Relaxed structures: Pm-3m MgPd(110) on C2/c ZnSiO3(110)

5 cells of MgPd(110) on 2 of ZnSiO3(110), with [1-1-1] along [001]; the film is strained by +0.2% and −2.9% in the plane and +1.1% along its normal. The learned potential PET-MAD placed the film on the substrate, for up to three pairs of terminations. DFT then relaxed up to 6 Å on each side of the interface, with the rest of the substrate held and the rest of the film rigid, and the same atoms of each slab alone.

The interface (30 Mg, 72 O, 30 Pd, 24 Si and 24 Zn atoms), relaxed in r2SCAN+rVV10:
180
Lattice="5.2836 0 0 1.7977 12.8521 0 0 0 46.08" pbc="T T F"
O 5.619 5.266 7.137
O 3.876 11.692 7.137
O 0.412 2.439 7.64
O 3.953 8.865 7.64
Zn 1.426 0.516 7.779
Zn 4.966 6.942 7.779
Si 5.714 4.017 8.11
Si 3.971 10.443 8.11
O 3.279 6.35 8.559
O 6.82 12.776 8.559
Zn 4.292 1.723 8.809
Zn 2.549 8.149 8.809
O 4.341 3.978 9.113
O 1.712 4.188 9.13
O 2.599 10.404 9.113
O 5.253 10.614 9.13
O 2.535 1.088 9.343
O 6.075 7.514 9.343
Si 3.084 5.01 9.423
Si 6.625 11.436 9.423
O 0.555 2.017 10.841
O 4.095 8.443 10.841
Si 2.087 1.399 10.863
Si 5.628 7.824 10.863
O 2.975 5.383 10.996
O 6.516 11.809 10.996
O 3.216 2.472 11.382
O 1.473 8.898 11.382
Zn 1.373 4.825 11.834
Zn 4.913 11.251 11.834
O 2.109 0.181 11.945
O 5.65 6.607 11.945
Si 4.729 2.445 11.994
Si 2.986 8.871 11.994
O 5.099 3.924 12.499
O 3.356 10.35 12.499
Zn 4.018 5.697 12.707
Zn 2.275 12.123 12.707
O 4.785 1.278 13.126
O 3.042 7.704 13.126
O 2.351 5.031 13.624
O 5.892 11.457 13.624
Zn 3.119 0.612 14.043
Zn 1.376 7.038 14.043
O 2.037 2.385 14.252
O 5.577 8.811 14.252
O 4.993 6.125 14.713
O 3.25 12.55 14.713
Si 2.346 3.879 14.779
Si 5.886 10.305 14.779
Zn 0.477 1.469 14.895
Zn 4.018 7.895 14.895
O 3.812 3.898 15.494
O 2.069 10.325 15.494
O 4.2 0.829 15.815
O 2.457 7.255 15.815
O 1.171 4.26 15.854
Si 4.987 4.975 15.87
O 4.711 10.686 15.854
Si 3.244 11.401 15.87
Si 3.892 1.363 17.306
O 2.425 2.078 17.322
Si 2.149 7.789 17.306
O 5.966 8.504 17.322
O 4.679 5.509 17.361
O 2.936 11.935 17.361
O 5.067 2.44 17.682
O 3.324 8.866 17.682
Zn 3.119 4.87 18.281
Zn 6.659 11.296 18.281
Si 1.25 2.46 18.397
Si 4.79 8.886 18.397
O 3.886 0.214 18.463
O 2.143 6.64 18.463
O 1.559 3.953 18.925
O 5.099 10.379 18.925
Zn 5.76 5.726 19.133
Zn 4.018 12.152 19.133
O 1.244 1.307 19.552
O 4.785 7.733 19.552
O 4.094 5.06 20.05
O 2.351 11.486 20.05
Zn 4.862 0.641 20.469
Zn 3.119 7.067 20.469
O 3.779 2.414 20.67
O 2.049 8.836 20.676
O 1.446 6.154 21.145
O 4.99 12.583 21.117
Si 4.092 3.907 21.211
Si 2.315 10.332 21.192
Zn 2.217 1.546 21.301
Zn 5.77 7.902 21.334
O 5.595 3.878 21.836
O 3.715 10.437 22.039
O 0.708 0.847 22.23
O 4.177 7.356 22.235
O 6.39 10.666 22.243
O 2.909 4.293 22.279
Si 1.422 4.984 22.292
Si 4.978 11.462 22.285
Si 0.433 1.4 23.727
O 4.3 2.206 23.708
O 1.032 5.501 23.763
Si 3.832 7.726 23.766
O 2.297 8.317 23.82
O 4.729 12.025 23.786
O 1.681 2.378 24.14
O 4.959 8.846 24.217
Zn 3.031 11.41 24.32
O 0.33 0.215 24.822
Si 3.149 2.451 24.827
O 3.799 6.516 24.837
Si 6.473 8.932 24.847
O 1.634 10.465 25.075
Zn 2.183 5.502 25.303
O 3.365 3.923 25.495
Zn 5.05 5.165 25.517
Zn 5.709 12.148 25.577
O 3.382 1.393 26.024
O 6.353 8.222 26.307
Mg 4.797 1.444 27.455
Mg 3.116 4.017 27.559
Mg 1.32 6.731 27.64
Mg 5.043 9.204 27.564
Mg 3.108 11.745 27.66
Pd 5.784 4.194 27.779
Pd 3.953 6.586 27.943
Pd 2.084 1.439 27.954
Pd 2.465 9.224 28.021
Pd 5.732 11.738 28.043
Pd 0.405 0.226 29.946
Pd 3.999 2.799 29.866
Mg 1.331 2.805 29.997
Pd 2.245 5.343 29.951
Mg 4.892 5.346 30.034
Pd 5.776 7.913 29.979
Pd 4.043 10.453 30.007
Mg 3.044 0.241 30.082
Mg 3.146 7.881 30.097
Mg 6.695 10.454 30.105
Mg 4.847 1.5 32.211
Mg 3.115 4.055 32.202
Mg 1.359 6.614 32.225
Mg 4.888 9.191 32.249
Mg 3.117 11.777 32.228
Pd 5.758 11.776 32.246
Pd 2.201 1.514 32.27
Pd 5.757 4.053 32.26
Pd 4.003 6.613 32.298
Pd 2.248 9.181 32.308
Pd 0.444 0.196 34.494
Mg 3.086 0.196 34.494
Mg 1.332 2.766 34.494
Pd 3.974 2.766 34.494
Pd 2.22 5.337 34.494
Mg 4.862 5.337 34.494
Mg 3.108 7.907 34.494
Pd 5.75 7.907 34.494
Pd 3.996 10.477 34.494
Mg 6.638 10.477 34.494
Pd 2.21 1.483 36.734
Mg 4.851 1.481 36.697
Mg 3.097 4.052 36.697
Pd 5.74 4.053 36.734
Mg 1.343 6.622 36.697
Pd 3.986 6.623 36.734
Pd 2.232 9.194 36.734
Mg 4.873 9.193 36.697
Mg 3.119 11.763 36.697
Pd 5.762 11.764 36.734
Pd 0.445 0.2 38.811
Pd 3.975 2.77 38.811
Pd 2.221 5.341 38.811
Pd 5.75 7.911 38.811
Pd 3.997 10.481 38.811
Mg 3.087 0.2 39.066
Mg 1.333 2.771 39.066
Mg 4.863 5.341 39.066
Mg 3.109 7.912 39.066
Mg 6.639 10.482 39.066

The strained slab of Pm-3m MgPd(110) alone (30 Mg and 30 Pd atoms), relaxed in r2SCAN+rVV10:
60
Lattice="5.2836 0 0 1.7977 12.8521 0 0 0 25.6" pbc="T T F"
Mg 4.664 1.192 7.068
Mg 2.908 3.761 7.069
Mg 1.157 6.333 7.068
Mg 4.685 8.903 7.068
Mg 2.93 11.473 7.068
Pd 2.022 1.19 7.383
Pd 5.55 3.763 7.383
Pd 3.798 6.331 7.383
Pd 2.044 8.902 7.383
Pd 5.572 11.474 7.383
Pd 3.784 2.475 9.412
Pd 2.031 5.046 9.411
Pd 5.561 7.616 9.412
Pd 3.807 10.186 9.411
Pd 2.053 12.757 9.412
Mg 1.143 2.475 9.492
Mg 4.673 5.046 9.494
Mg 2.919 7.616 9.493
Mg 6.449 10.186 9.493
Mg 4.694 12.757 9.494
Pd 2.018 1.189 11.708
Mg 4.66 1.189 11.661
Mg 2.907 3.759 11.661
Pd 5.548 3.759 11.708
Mg 1.153 6.329 11.661
Pd 3.795 6.329 11.708
Pd 2.041 8.9 11.708
Mg 4.682 8.9 11.661
Mg 2.929 11.47 11.661
Pd 5.571 11.47 11.708
Mg 1.14 2.472 13.918
Pd 3.781 2.472 13.918
Pd 2.027 5.042 13.918
Mg 4.669 5.042 13.918
Mg 2.915 7.612 13.918
Pd 5.557 7.612 13.918
Pd 3.803 10.183 13.918
Mg 6.445 10.183 13.918
Pd 2.049 12.753 13.918
Mg 4.691 12.753 13.918
Mg 4.658 1.187 16.12
Mg 2.904 3.757 16.12
Mg 1.151 6.328 16.12
Mg 4.68 8.898 16.12
Mg 2.926 11.469 16.12
Pd 2.018 1.188 16.157
Pd 5.547 3.759 16.157
Pd 3.793 6.329 16.157
Pd 2.039 8.899 16.157
Pd 5.569 11.47 16.157
Pd 3.782 2.476 18.235
Pd 2.028 5.046 18.235
Pd 5.558 7.616 18.235
Pd 3.804 10.187 18.235
Pd 2.05 12.757 18.235
Mg 1.14 2.476 18.489
Mg 4.67 5.047 18.489
Mg 2.916 7.617 18.489
Mg 6.446 10.188 18.489
Mg 4.692 12.758 18.489
